Relaxed point defects in CuGeP14 (P-1)

Each is one defect in a periodic cell, named by the atoms that it adds and removes. Nearby atoms may have rearranged, and its site needn't be the most stable one. Unless it was free, the lattice is the bulk crystal's, which may come from another functional.

One Cu vacancy (Cu3Ge4P56, charge +1, atomic moments summing to 1.1 μB), loosely relaxed in r2SCAN:
63
Lattice="2.5283 -6.1053 -10.1305 -9.7894 -7.2122 0.6952 -9.8388 7.1791 0.1796" pbc="T T T"
Ge -2.671 -5.786 -8.752
P -2.772 -3.408 -8.489
Ge -12.478 -5.728 -8.355
P 0.607 -5.999 -8.345
P -6.098 -6.015 -8.066
P -5.997 -3.76 -7.956
P -9.199 -6.011 -7.856
P -12.56 -3.37 -7.889
P -15.961 -5.977 -7.656
P -9.306 -3.747 -7.701
P -9.242 -10.951 -7.603
P -15.814 -3.741 -7.475
P -4.23 -6.739 -7.268
P -1.114 -6.655 -7.23
P -14.075 -6.77 -6.965
P -1.158 -3.214 -7.014
P -10.965 -6.738 -6.867
P -4.182 -3.323 -6.801
P -7.595 0.728 -6.73
P -7.552 -6.531 -6.47
P -7.538 -3.308 -6.426
P -10.995 -3.347 -6.348
P -7.579 -10.5 -6.17
P -14.023 -3.407 -6.247
P -1.452 -5.048 -5.768
P -3.768 -5.218 -5.692
Cu -7.5 -1.212 -5.524
P -13.639 -5.388 -5.278
P -11.357 -5.288 -5.264
Cu -7.558 -8.432 -5.207
P -7.558 2.282 -5.248
P -7.483 -4.952 -5.003
P -9.399 -1.204 -4.243
Cu -9.547 2.331 -4.068
P -9.512 -8.318 -3.972
P -3.547 -0.865 -4.027
P -5.836 -1.026 -3.909
P -13.381 -0.912 -3.616
P -15.678 -1.084 -3.479
P -9.526 4.395 -3.117
P -3.12 -2.795 -2.977
P -9.494 -2.866 -2.837
P -9.525 0.423 -2.828
P -6.144 -2.883 -2.711
P -12.927 -2.803 -2.518
P -9.469 -6.778 -2.449
P -6.163 0.572 -2.442
P -3.046 0.607 -2.413
P -15.938 -2.931 -2.238
P -12.89 0.616 -2.056
P -16.011 0.5 -1.997
P -1.294 -2.402 -1.818
P -1.182 -0.161 -1.651
P -7.869 4.768 -1.659
P -11.092 -2.358 -1.395
P -7.859 -2.359 -1.437
P -7.922 -0.068 -1.389
P -4.507 -2.74 -1.26
P -11.008 -0.104 -1.286
Ge -4.604 -0.367 -0.938
P -17.711 -0.178 -0.862
P -14.3 -2.717 -0.793
Ge -14.402 -0.335 -0.528

One Cu vacancy (Cu3Ge4P56, charge -1), loosely relaxed in r2SCAN:
63
Lattice="2.5283 -6.1053 -10.1305 -9.7894 -7.2122 0.6952 -9.8388 7.1791 0.1796" pbc="T T T"
Ge -2.71 -5.781 -8.765
P -2.821 -3.408 -8.458
Ge -12.511 -5.793 -8.352
P 0.568 -6.008 -8.335
P -6.157 -5.999 -8.064
P -6.05 -3.768 -7.965
P -9.238 -6.033 -7.889
P -12.599 -3.429 -7.948
P -9.337 -3.789 -7.802
P -9.286 -10.962 -7.601
P -16.006 -6.02 -7.649
P -15.861 -3.777 -7.509
P -4.28 -6.736 -7.29
P -1.158 -6.659 -7.233
P -1.194 -3.229 -6.999
P -14.119 -6.793 -6.939
P -10.987 -6.735 -6.842
P -4.245 -3.349 -6.782
P -7.641 0.693 -6.717
P -7.596 -6.472 -6.425
P -11.01 -3.349 -6.443
P -7.609 -3.348 -6.414
P -14.06 -3.427 -6.303
P -7.601 -10.505 -6.185
P -1.481 -5.065 -5.758
P -3.809 -5.248 -5.68
Cu -7.567 -1.252 -5.49
P -13.675 -5.378 -5.284
P -11.377 -5.247 -5.267
P -7.587 2.272 -5.267
Cu -7.547 -8.43 -5.22
P -7.573 -4.923 -4.979
P -9.511 -1.198 -4.244
Cu -9.556 2.325 -4.06
P -9.492 -8.329 -3.968
P -5.816 -1.05 -3.95
P -3.488 -0.863 -4.026
P -13.307 -0.887 -3.61
P -15.633 -1.082 -3.509
P -9.502 4.393 -3.113
P -3.069 -2.775 -2.947
P -9.446 -2.799 -2.784
P -9.473 0.405 -2.822
P -6.119 -2.866 -2.669
P -12.838 -2.774 -2.503
P -6.118 0.57 -2.492
P -9.424 -6.798 -2.446
P -2.98 0.622 -2.423
P -15.885 -2.93 -2.27
P -15.97 0.498 -2.016
P -12.836 0.637 -2.034
P -1.244 -2.398 -1.783
P -7.813 4.754 -1.675
P -1.126 -0.155 -1.635
P -7.801 -2.283 -1.374
P -7.849 -0.024 -1.363
P -11.035 -2.306 -1.33
P -4.466 -2.694 -1.243
P -10.951 -0.057 -1.246
Ge -4.569 -0.318 -0.963
P -17.656 -0.203 -0.872
P -14.256 -2.718 -0.818
Ge -14.368 -0.339 -0.534

One Cu vacancy (Cu3Ge4P56, charge +2, atomic moments summing to 0.5 μB), relaxed in r2SCAN:
63
Lattice="2.5283 -6.1053 -10.1305 -9.7894 -7.2122 0.6952 -9.8388 7.1791 0.1796" pbc="T T T"
Ge -2.64 -5.757 -8.756
P -2.741 -3.38 -8.476
P 0.638 -5.993 -8.354
Ge -12.447 -5.717 -8.342
P -6.053 -6.003 -8.078
P -5.964 -3.741 -7.98
P -9.17 -5.997 -7.86
P -12.523 -3.357 -7.883
P -9.276 -3.735 -7.711
P -9.218 -10.941 -7.613
P -15.921 -5.978 -7.648
P -15.778 -3.738 -7.485
P -4.19 -6.727 -7.28
P -1.085 -6.652 -7.249
P -1.122 -3.204 -7.003
P -14.036 -6.759 -6.942
P -10.93 -6.72 -6.858
P -4.162 -3.301 -6.8
P -7.574 0.726 -6.733
P -7.512 -6.503 -6.486
P -7.504 -3.298 -6.452
P -10.956 -3.338 -6.342
P -7.547 -10.502 -6.19
P -13.995 -3.387 -6.25
P -1.431 -5.049 -5.782
P -3.741 -5.202 -5.705
Cu -7.505 -1.216 -5.524
P -13.599 -5.361 -5.27
P -7.536 2.284 -5.256
Cu -7.515 -8.42 -5.24
P -11.317 -5.271 -5.247
P -7.43 -4.934 -5.014
P -9.375 -1.248 -4.225
Cu -9.539 2.31 -4.079
P -3.584 -0.896 -4.019
P -9.37 -8.336 -3.914
P -5.87 -1.041 -3.894
P -13.431 -0.945 -3.622
P -15.711 -1.098 -3.445
P -9.563 4.338 -3.069
P -3.164 -2.819 -2.951
P -9.525 -2.918 -2.823
P -9.562 0.413 -2.838
P -6.182 -2.897 -2.69
P -9.531 -6.728 -2.458
P -12.969 -2.835 -2.518
P -6.206 0.572 -2.44
P -3.1 0.604 -2.431
P -6.215 -6.665 -2.177
P -15.978 -2.956 -2.224
P -12.945 0.602 -2.08
P -1.338 -2.403 -1.804
P -1.231 -0.157 -1.669
P -7.906 4.755 -1.649
P -11.13 -2.372 -1.407
P -7.903 -2.371 -1.428
P -7.967 -0.07 -1.393
P -11.062 -0.119 -1.317
P -4.55 -2.734 -1.236
Ge -4.642 -0.361 -0.938
P -17.774 -0.161 -0.901
P -14.334 -2.722 -0.789
Ge -14.438 -0.339 -0.523

One Ge vacancy (Cu4Ge3P56, charge +2), loosely relaxed in r2SCAN:
63
Lattice="2.5283 -6.1053 -10.1305 -9.7894 -7.2122 0.6952 -9.8388 7.1791 0.1796" pbc="T T T"
Ge -2.668 -5.872 -8.78
P -2.784 -3.495 -8.636
P 0.746 -5.996 -8.369
P -6.199 -6.087 -8.105
P -6.065 -3.84 -8.055
P -9.586 -5.882 -7.819
P -9.156 -10.959 -7.67
P -9.378 -3.64 -7.734
P -12.558 -2.7 -7.473
P -15.521 -5.824 -7.418
P -15.66 -3.593 -7.286
P -4.288 -6.732 -7.249
P -1.157 -3.197 -7.179
P -10.862 0.538 -7.08
P -4.215 -3.32 -6.96
P -7.421 0.722 -6.727
P -11.266 -6.567 -6.529
P -7.749 -6.531 -6.505
P -7.541 -3.348 -6.479
P -13.748 -6.521 -6.334
P -10.922 -3.133 -6.251
P -7.583 -10.477 -6.14
P -1.439 -4.986 -5.868
P -14.008 -3.043 -5.908
P -3.762 -5.144 -5.744
Cu -7.436 -1.264 -5.573
Cu -7.655 -8.424 -5.212
P -7.559 2.285 -5.238
P -11.273 -4.973 -5.047
P -7.536 -4.989 -5.047
P -13.513 -4.953 -4.811
P -9.423 -1.423 -4.426
Cu -9.578 2.271 -4.133
P -9.624 -8.471 -4.024
P -5.799 -1.142 -3.957
P -3.508 -1.013 -4.033
P -13.434 -1.08 -3.76
Cu -9.43 -4.991 -3.706
P -15.729 -1.122 -3.527
P -9.562 0.294 -3.05
P -9.562 4.293 -3.111
P -3.102 -2.906 -2.92
P -9.47 -2.925 -2.83
P -6.145 -2.976 -2.724
P -9.492 -6.936 -2.528
P -12.902 -2.901 -2.536
P -6.155 0.496 -2.545
P -3.054 0.515 -2.46
P -15.936 -2.972 -2.292
P -12.882 0.563 -2.317
P -16.022 0.479 -2.037
P -1.192 -0.211 -1.654
P -7.866 4.706 -1.697
P -7.968 -0.108 -1.566
P -11.125 4.711 -1.584
P -7.84 -2.373 -1.452
P -11.032 -0.123 -1.476
P -11.091 -2.37 -1.42
P -4.534 -2.8 -1.245
Ge -4.639 -0.43 -0.979
P -14.295 -2.794 -0.86
P -17.716 -0.259 -0.922
Ge -14.271 -0.31 -0.64

One Ge vacancy (Cu4Ge3P56, charge -2), relaxed in r2SCAN:
63
Lattice="2.5283 -6.1053 -10.1305 -9.7894 -7.2122 0.6952 -9.8388 7.1791 0.1796" pbc="T T T"
Ge -2.737 -5.779 -8.761
P -2.86 -3.411 -8.45
P 0.562 -5.976 -8.304
P -6.224 -6.071 -8.042
P -12.698 -3.95 -8.025
P -6.1 -3.823 -7.993
P -9.35 -3.921 -7.906
P -12.748 -6.198 -7.809
P -9.363 -6.158 -7.793
P -6.144 -11.043 -7.746
P -9.321 -10.93 -7.556
P -15.926 -6.104 -7.424
P -4.313 -6.757 -7.281
P -1.178 -6.628 -7.216
P -1.247 -3.202 -6.975
P -4.307 -3.37 -6.797
P -11.077 -3.364 -6.638
P -7.692 0.715 -6.64
P -11.063 -6.605 -6.45
P -7.671 -3.37 -6.492
P -7.64 -6.534 -6.387
P -14.136 -3.783 -6.28
P -7.612 -10.496 -6.177
P -14.168 -5.984 -6.027
P -3.85 -5.251 -5.673
P -1.505 -5.036 -5.727
Cu -7.589 -1.281 -5.512
P -7.617 2.322 -5.214
Cu -7.503 -8.451 -5.134
P -11.281 -4.908 -5.123
P -7.45 -4.909 -4.994
P -9.523 -1.25 -4.262
P -9.506 -8.43 -3.962
P -5.823 -1.099 -3.957
P -3.489 -0.933 -4.048
Cu -9.568 2.349 -3.993
Cu -9.415 -4.849 -3.773
P -13.339 -1.026 -3.658
P -15.621 -1.068 -3.39
P -9.463 4.411 -2.986
P -3.041 -2.782 -2.878
P -9.475 0.367 -2.852
P -9.469 -2.81 -2.773
P -9.417 -6.795 -2.572
P -6.104 -2.89 -2.646
P -6.132 0.539 -2.513
P -3.019 0.635 -2.518
P -12.895 -2.798 -2.34
P -12.832 0.599 -2.231
P -15.845 -2.829 -2.035
P -15.879 0.582 -1.935
P -1.239 -2.287 -1.711
P -1.136 -0.037 -1.704
P -7.81 4.925 -1.532
P -7.795 -2.315 -1.363
P -7.859 -0.062 -1.38
P -11.043 -2.288 -1.287
P -10.994 -0.027 -1.317
P -4.468 -2.672 -1.202
Ge -4.563 -0.29 -0.975
P -17.656 -0.028 -0.884
P -14.212 -2.427 -0.63
Ge -14.185 0.05 -0.322

One Ge vacancy (Cu4Ge3P56, charge -4), loosely relaxed in r2SCAN:
63
Lattice="2.5283 -6.1053 -10.1305 -9.7894 -7.2122 0.6952 -9.8388 7.1791 0.1796" pbc="T T T"
Ge -12.491 -6.173 -8.98
Ge -2.892 -6.086 -8.7
P -2.816 -3.65 -8.499
P -12.592 -3.675 -8.406
P 0.597 -5.992 -8.288
P -9.204 -3.928 -8.053
P -9.113 -6.186 -7.981
P -5.977 -3.955 -7.948
P -6.008 -6.203 -7.799
P -9.223 -10.946 -7.557
P -15.959 -6.127 -7.633
P -15.853 -3.865 -7.595
P -1.137 -6.664 -7.202
P -14.001 -6.838 -7.067
P -10.972 -6.801 -7.102
P -1.207 -3.247 -7.052
P -11.008 -3.38 -6.928
P -4.2 -3.363 -6.823
P -4.225 -6.79 -6.742
P -13.917 -3.458 -6.659
P -7.592 0.711 -6.661
P -7.614 -3.365 -6.547
P -7.617 -6.54 -6.353
P -7.477 -10.494 -6.162
P -1.409 -5.028 -5.737
P -11.264 -5.196 -5.628
P -13.529 -5.342 -5.512
Cu -7.593 -1.286 -5.532
P -3.726 -5.085 -5.438
P -7.478 2.315 -5.214
Cu -7.422 -8.438 -5.072
P -7.589 -4.874 -5.007
P -9.59 -1.266 -4.335
P -3.558 -1.012 -4.263
P -9.482 -8.48 -4.037
P -5.863 -1.082 -3.975
Cu -9.481 2.336 -4.026
Cu -9.627 -4.879 -3.94
P -15.605 -0.838 -3.192
P -13.339 -0.665 -3.221
P -9.473 4.417 -2.998
P -3.065 -2.783 -2.947
P -9.498 0.337 -2.896
P -3.076 0.65 -2.901
P -9.585 -2.836 -2.848
P -9.497 -6.801 -2.706
P -6.086 -2.896 -2.712
P -6.129 0.522 -2.471
P -12.973 -2.683 -2.211
P -15.88 -2.728 -1.93
P -1.27 0.043 -1.914
P -1.297 -2.205 -1.794
P -15.952 0.745 -1.765
P -12.932 0.698 -1.566
P -7.833 -2.411 -1.468
P -7.9 5.044 -1.5
P -7.878 -0.153 -1.424
P -4.457 -2.56 -1.269
P -11.049 -2.261 -1.257
P -10.953 0.032 -1.236
P -7.961 -7.087 -1.129
Ge -4.392 -0.131 -0.986
P -14.311 -2.645 -0.461

One Ge vacancy (Cu4Ge3P56, charge +1, atomic moments summing to 0.6 μB), loosely relaxed in r2SCAN:
63
Lattice="2.5283 -6.1053 -10.1305 -9.7894 -7.2122 0.6952 -9.8388 7.1791 0.1796" pbc="T T T"
Ge -2.688 -5.88 -8.78
P -2.798 -3.503 -8.617
P 0.715 -6.038 -8.392
P -6.217 -6.086 -8.096
P -6.074 -3.843 -8.029
P -9.565 -5.921 -7.807
P -9.179 -11.003 -7.677
P -9.387 -3.678 -7.74
P -12.589 -2.771 -7.536
P -15.547 -5.911 -7.444
P -15.687 -3.673 -7.363
P -4.306 -6.748 -7.259
P -1.16 -3.224 -7.17
P -10.888 0.517 -7.085
P -4.221 -3.336 -6.932
P -7.458 0.699 -6.738
P -11.261 -6.597 -6.532
P -7.741 -6.538 -6.486
P -7.565 -3.358 -6.461
P -13.779 -6.557 -6.333
P -10.953 -3.157 -6.291
P -7.574 -10.507 -6.179
P -14.062 -3.084 -5.992
P -1.439 -5.013 -5.857
P -3.77 -5.176 -5.74
Cu -7.456 -1.27 -5.561
P -7.534 2.27 -5.267
Cu -7.605 -8.449 -5.223
P -11.294 -4.985 -5.072
P -7.542 -4.989 -5.026
P -13.541 -4.961 -4.846
P -9.439 -1.373 -4.402
Cu -9.548 2.273 -4.136
P -9.584 -8.472 -4.043
P -5.799 -1.131 -3.962
P -3.501 -0.996 -4.036
Cu -9.454 -4.963 -3.717
P -13.404 -1.016 -3.737
P -15.695 -1.094 -3.513
P -9.526 4.306 -3.118
P -9.545 0.315 -3.006
P -3.088 -2.891 -2.931
P -9.479 -2.894 -2.835
P -6.135 -2.962 -2.724
P -9.481 -6.922 -2.562
P -12.909 -2.849 -2.522
P -6.145 0.5 -2.534
P -3.042 0.526 -2.462
P -15.907 -2.933 -2.263
P -12.893 0.578 -2.254
P -15.983 0.51 -2.029
P -1.168 -0.202 -1.681
P -7.847 4.759 -1.694
P -11.102 4.723 -1.603
P -7.834 -2.371 -1.451
P -7.943 -0.106 -1.527
P -11.089 -2.344 -1.413
P -11.027 -0.094 -1.435
P -4.516 -2.792 -1.252
Ge -4.62 -0.421 -0.979
P -17.703 -0.199 -0.945
P -14.276 -2.717 -0.823
Ge -14.288 -0.232 -0.517

One Ge vacancy (Cu4Ge3P56, charge -1, atomic moments summing to 0.5 μB), loosely relaxed in r2SCAN:
63
Lattice="2.5283 -6.1053 -10.1305 -9.7894 -7.2122 0.6952 -9.8388 7.1791 0.1796" pbc="T T T"
Ge -2.725 -5.772 -8.757
P -2.844 -3.397 -8.451
P 0.566 -5.959 -8.306
P -6.193 -6.054 -8.039
P -12.659 -3.792 -7.976
P -6.078 -3.805 -7.97
P -9.34 -6.096 -7.85
P -12.645 -6.047 -7.913
P -9.348 -3.855 -7.889
P -6.13 -11 -7.745
P -9.306 -10.912 -7.545
P -15.95 -6.071 -7.494
P -4.292 -6.751 -7.27
P -1.166 -6.632 -7.222
P -1.238 -3.194 -6.97
P -4.28 -3.354 -6.789
P -7.676 0.721 -6.663
P -11.042 -3.327 -6.564
P -11.027 -6.62 -6.535
P -7.656 -3.348 -6.482
P -7.636 -6.528 -6.42
P -14.126 -3.798 -6.262
P -7.596 -10.488 -6.164
P -14.156 -6.012 -6.164
P -3.825 -5.239 -5.669
P -1.495 -5.038 -5.738
Cu -7.599 -1.267 -5.503
P -11.275 -4.967 -5.151
P -7.577 2.311 -5.22
Cu -7.505 -8.435 -5.134
P -7.528 -4.922 -5.006
P -9.543 -1.238 -4.258
P -3.504 -0.92 -4.051
P -9.494 -8.418 -3.961
P -5.834 -1.092 -3.959
Cu -9.551 2.336 -4.017
Cu -9.445 -4.875 -3.735
P -13.341 -0.955 -3.571
P -15.643 -1.029 -3.358
P -9.48 4.392 -3.013
P -3.063 -2.788 -2.909
P -9.484 -2.81 -2.776
P -9.478 0.373 -2.844
P -6.117 -2.9 -2.671
P -9.434 -6.819 -2.533
P -6.135 0.533 -2.501
P -3.031 0.621 -2.493
P -12.892 -2.79 -2.35
P -15.871 -2.844 -2.076
P -12.832 0.63 -2.11
P -15.93 0.582 -1.871
P -1.258 -2.327 -1.738
P -1.159 -0.077 -1.681
P -7.833 4.874 -1.547
P -7.8 -2.334 -1.375
P -7.862 -0.08 -1.378
P -11.046 -2.296 -1.275
P -10.969 -0.04 -1.274
P -4.482 -2.705 -1.225
Ge -4.575 -0.322 -0.968
P -17.695 -0.081 -0.834
P -14.239 -2.586 -0.633
Ge -14.257 -0.159 -0.325

One P vacancy (Cu4Ge4P55, charge +1), loosely relaxed in r2SCAN:
63
Lattice="2.5283 -6.1053 -10.1305 -9.7894 -7.2122 0.6952 -9.8388 7.1791 0.1796" pbc="T T T"
Ge -2.487 -5.421 -8.888
P -2.841 -3.092 -8.412
Ge -12.498 -5.896 -8.339
P -12.621 -3.521 -8.097
P -5.92 -6.049 -8.026
P -9.131 -6.077 -7.932
P -9.238 -3.827 -7.888
P -5.957 -3.81 -7.897
P -0.4 -5.766 -7.719
P -9.395 -10.939 -7.559
P -16.052 -6.082 -7.551
P -15.877 -3.852 -7.517
P -3.884 -6.645 -7.364
P -1.204 -2.842 -6.96
P -14.103 -6.822 -6.854
P -10.885 -6.71 -6.822
P -4.191 -3.294 -6.699
P -10.984 -3.288 -6.649
P -7.487 -6.557 -6.458
P -7.479 0.596 -6.471
P -14.025 -3.413 -6.394
P -7.58 -3.395 -6.432
P -7.608 -10.525 -6.214
P -1.296 -4.827 -5.882
P -3.541 -5.221 -5.72
P -11.252 -5.102 -5.358
Cu -7.537 -1.36 -5.421
P -13.583 -5.301 -5.275
P -7.706 2.256 -5.254
Cu -7.563 -8.477 -5.219
P -7.502 -4.992 -4.988
P -9.577 -1.255 -4.324
P -3.502 -0.985 -4.066
P -9.517 -8.402 -3.958
Cu -9.604 2.327 -3.986
P -5.81 -1.162 -3.916
Cu -9.497 -4.926 -3.799
P -13.352 -0.912 -3.625
P -15.666 -1.098 -3.504
P -9.54 4.387 -3.022
P -9.487 -2.839 -2.863
P -9.546 0.328 -2.872
P -3.082 -2.797 -2.811
P -6.093 -2.917 -2.569
P -12.901 -2.84 -2.592
P -6.188 0.539 -2.579
P -3.018 0.631 -2.585
P -9.452 -6.827 -2.498
P -15.965 -2.95 -2.297
P -15.964 0.475 -1.991
P -12.87 0.556 -1.995
P -1.26 -2.318 -1.694
P -1.193 -0.061 -1.653
P -7.832 4.785 -1.632
P -11.101 -2.427 -1.395
P -7.855 -2.335 -1.394
P -7.905 -0.078 -1.427
P -10.984 -0.188 -1.267
P -4.48 -2.583 -1.12
Ge -4.581 -0.176 -1.044
P -14.291 -2.836 -0.882
P -17.682 -0.172 -0.867
Ge -14.393 -0.465 -0.524

One P vacancy (Cu4Ge4P55, charge +3), relaxed in r2SCAN:
63
Lattice="2.5283 -6.1053 -10.1305 -9.7894 -7.2122 0.6952 -9.8388 7.1791 0.1796" pbc="T T T"
Ge -2.514 -5.76 -8.76
P -2.706 -3.386 -8.427
Ge -12.39 -5.798 -8.331
P -15.771 -5.816 -8.091
P -12.509 -3.419 -8.102
P -6.005 -6.013 -8.01
P -9.134 -6.071 -7.873
P -9.201 -3.794 -7.862
P -5.941 -3.757 -7.886
P -5.89 -10.844 -7.761
P -9.212 -10.836 -7.551
P -8.863 1.397 -7.532
P -4.088 -6.746 -7.276
P -14.119 -6.694 -6.987
P -10.785 0.499 -7.01
P -1.134 -3.178 -6.905
P -10.88 -6.728 -6.78
P -4.124 -3.331 -6.738
P -10.915 -3.252 -6.601
P -7.492 -6.546 -6.449
P -13.927 -3.293 -6.406
P -7.56 -3.34 -6.418
P -7.486 -10.502 -6.178
P -1.447 -5.084 -5.752
P -3.7 -5.251 -5.668
P -8.042 2.032 -5.599
P -11.278 -5.094 -5.366
P -13.599 -5.226 -5.347
Cu -7.478 -8.453 -5.181
Cu -7.679 -1.419 -5.211
P -7.59 -4.964 -4.972
P -9.698 -1.185 -4.246
P -3.58 -0.793 -4.097
P -9.429 -8.393 -3.973
Cu -9.649 2.271 -3.958
P -5.881 -0.917 -3.947
Cu -9.571 -4.912 -3.78
P -13.399 -0.914 -3.564
P -15.684 -1.044 -3.419
P -3.158 -2.752 -3.064
P -9.54 4.356 -3.067
P -9.576 -2.832 -2.837
P -6.18 -2.836 -2.805
P -9.573 0.346 -2.721
P -9.543 -6.818 -2.509
P -12.96 -2.841 -2.506
P -3.102 0.644 -2.454
P -6.233 0.595 -2.387
P -16.003 -2.932 -2.261
P -12.91 0.577 -1.973
P -16.024 0.552 -1.934
P -1.37 -2.388 -1.841
P -1.253 -0.146 -1.664
P -7.897 4.755 -1.612
P -7.862 -2.412 -1.459
P -4.544 -2.739 -1.352
P -11.153 -2.438 -1.322
P -7.943 -0.152 -1.311
P -11.062 -0.192 -1.175
Ge -4.626 -0.364 -0.977
P -17.764 -0.172 -0.894
P -14.36 -2.797 -0.806
Ge -14.432 -0.424 -0.49

One P vacancy (Cu4Ge4P55, charge -1), loosely relaxed in r2SCAN:
63
Lattice="2.5283 -6.1053 -10.1305 -9.7894 -7.2122 0.6952 -9.8388 7.1791 0.1796" pbc="T T T"
P 0.449 -5.792 -8.577
P -2.698 -3.34 -8.378
Ge -12.544 -5.898 -8.322
Ge -2.112 -5.679 -8.243
P -12.638 -3.521 -8.085
P -5.979 -3.843 -7.959
P -9.169 -6.073 -7.929
P -5.914 -6.1 -7.949
P -9.268 -3.824 -7.898
P -9.296 -10.859 -7.562
P -16.056 -6.091 -7.617
P -15.884 -3.85 -7.53
P -4.025 -6.651 -6.985
P -14.144 -6.815 -6.823
P -10.919 -6.721 -6.819
P -4.227 -3.24 -6.793
P -1.158 -3.101 -6.817
P -7.842 0.678 -6.775
P -10.999 -3.296 -6.643
P -7.531 -6.538 -6.456
P -7.582 -3.35 -6.477
P -14.048 -3.414 -6.395
P -7.579 -10.537 -6.183
P -1.528 -4.996 -5.758
P -3.747 -5.021 -5.529
Cu -7.603 -1.261 -5.496
P -11.273 -5.108 -5.358
P -13.611 -5.296 -5.26
P -7.649 2.205 -5.295
Cu -7.529 -8.471 -5.235
P -7.54 -4.942 -5.019
P -9.597 -1.234 -4.314
Cu -9.603 2.305 -4.057
P -9.504 -8.392 -4.037
P -3.545 -0.877 -4.028
P -5.853 -1.025 -3.913
Cu -9.515 -4.895 -3.814
P -13.334 -0.919 -3.598
P -15.652 -1.093 -3.512
P -9.543 4.378 -3.114
P -9.499 -2.822 -2.861
P -3.113 -2.762 -2.901
P -9.525 0.347 -2.863
P -6.104 -2.861 -2.659
P -9.465 -6.829 -2.578
P -12.902 -2.83 -2.53
P -3.075 0.626 -2.451
P -6.15 0.565 -2.411
P -15.951 -2.938 -2.287
P -15.967 0.493 -2.021
P -12.861 0.574 -2
P -1.273 -2.324 -1.794
P -1.174 -0.074 -1.718
P -7.86 4.804 -1.685
P -11.088 -2.402 -1.362
P -7.842 -2.349 -1.42
P -7.92 -0.091 -1.392
P -10.973 -0.157 -1.261
P -4.489 -2.648 -1.196
P -17.702 -0.15 -0.923
P -14.312 -2.784 -0.837
Ge -4.567 -0.246 -0.793
Ge -14.408 -0.416 -0.519

One P vacancy (Cu4Ge4P55, charge -3), relaxed in r2SCAN:
63
Lattice="2.5283 -6.1053 -10.1305 -9.7894 -7.2122 0.6952 -9.8388 7.1791 0.1796" pbc="T T T"
P 0.408 -5.804 -8.535
P -2.731 -3.396 -8.432
Ge -12.861 -6.394 -8.286
P -12.765 -3.914 -8.233
Ge -2.109 -5.706 -8.15
P -6.241 1.028 -8.142
P -9.327 -3.988 -8.011
P -6.032 -3.926 -8.019
P -9.272 -6.236 -7.881
P -5.944 -6.176 -7.898
P -9.327 -10.864 -7.553
P -15.945 -3.936 -7.555
P -4.056 -6.644 -6.879
P -11.111 -3.392 -6.879
P -4.292 -3.231 -6.883
P -1.211 -3.044 -6.858
P -11.047 -6.796 -6.743
P -7.903 0.693 -6.71
P -14.082 -3.369 -6.566
P -7.664 -3.4 -6.573
P -7.58 -6.579 -6.398
P -14.248 -6.76 -6.34
P -7.591 -10.53 -6.189
P -1.571 -4.895 -5.714
P -3.801 -4.928 -5.52
Cu -7.595 -1.31 -5.546
P -11.327 -5.055 -5.403
P -7.673 2.254 -5.269
Cu -7.49 -8.496 -5.173
P -13.636 -5.028 -5.09
P -7.555 -4.913 -5.042
P -9.566 -1.28 -4.368
P -9.491 -8.438 -3.992
P -3.475 -0.964 -4.031
Cu -9.602 2.362 -4.038
Cu -9.569 -4.884 -3.873
P -5.799 -1.089 -3.947
P -13.34 -1.214 -3.798
P -15.619 -1.155 -3.455
P -9.458 0.343 -2.963
P -9.448 4.409 -3.001
P -9.501 -2.826 -2.873
P -3.032 -2.797 -2.833
P -6.056 -2.893 -2.663
P -9.43 -6.798 -2.614
P -12.798 0.53 -2.545
P -6.1 0.521 -2.458
P -3.046 0.589 -2.489
P -12.873 -2.865 -2.332
P -15.854 0.579 -2.096
P -15.831 -2.836 -2.009
P -1.212 -2.277 -1.714
P -1.127 -0.028 -1.725
P -7.814 -2.362 -1.46
P -7.89 -0.108 -1.458
P -11.02 -0.016 -1.479
P -7.798 4.973 -1.543
P -11.024 -2.269 -1.347
P -4.464 -2.615 -1.176
P -17.605 0.016 -0.963
Ge -4.543 -0.212 -0.785
P -14.175 -2.349 -0.649
Ge -14.085 0.127 -0.558

One P vacancy (Cu4Ge4P55, charge +2, atomic moments summing to 0.6 μB), relaxed in r2SCAN:
63
Lattice="2.5283 -6.1053 -10.1305 -9.7894 -7.2122 0.6952 -9.8388 7.1791 0.1796" pbc="T T T"
Ge -2.531 -5.757 -8.742
P -2.723 -3.386 -8.424
Ge -12.403 -5.793 -8.326
P -15.795 -5.799 -8.11
P -12.516 -3.416 -8.09
P -6.039 -6.045 -8.02
P -9.175 -6.09 -7.892
P -9.221 -3.83 -7.878
P -5.963 -3.795 -7.909
P -5.896 -10.822 -7.77
P -9.225 -10.859 -7.556
P -8.879 1.379 -7.541
P -4.117 -6.748 -7.271
P -14.151 -6.68 -7.006
P -10.81 0.516 -6.991
P -1.144 -3.171 -6.916
P -10.908 -6.715 -6.76
P -4.157 -3.343 -6.749
P -10.917 -3.26 -6.602
P -7.532 -6.554 -6.446
P -7.571 -3.389 -6.43
P -13.937 -3.293 -6.4
P -7.488 -10.496 -6.203
P -3.726 -5.251 -5.664
P -1.46 -5.062 -5.737
P -8.038 2.038 -5.608
P -13.624 -5.229 -5.35
P -11.287 -5.082 -5.337
Cu -7.504 -8.467 -5.179
Cu -7.646 -1.48 -5.217
P -7.542 -4.99 -4.971
P -9.666 -1.191 -4.261
P -3.564 -0.811 -4.081
P -9.46 -8.382 -3.971
Cu -9.638 2.298 -3.966
P -5.868 -0.941 -3.941
Cu -9.537 -4.9 -3.792
P -13.389 -0.913 -3.565
P -15.683 -1.049 -3.437
P -9.54 4.376 -3.06
P -3.135 -2.753 -3.029
P -9.555 -2.828 -2.841
P -6.166 -2.842 -2.777
P -9.556 0.347 -2.752
P -9.528 -6.805 -2.512
P -12.946 -2.834 -2.507
P -6.217 0.588 -2.397
P -3.089 0.643 -2.45
P -15.992 -2.923 -2.256
P -12.89 0.577 -1.975
P -16.005 0.546 -1.941
P -1.347 -2.375 -1.81
P -1.235 -0.132 -1.658
P -7.886 4.772 -1.609
P -7.853 -2.398 -1.447
P -4.532 -2.72 -1.327
P -11.134 -2.422 -1.33
P -7.934 -0.142 -1.322
P -11.03 -0.175 -1.189
Ge -4.618 -0.347 -0.962
P -17.746 -0.162 -0.891
P -14.346 -2.787 -0.806
Ge -14.413 -0.413 -0.486
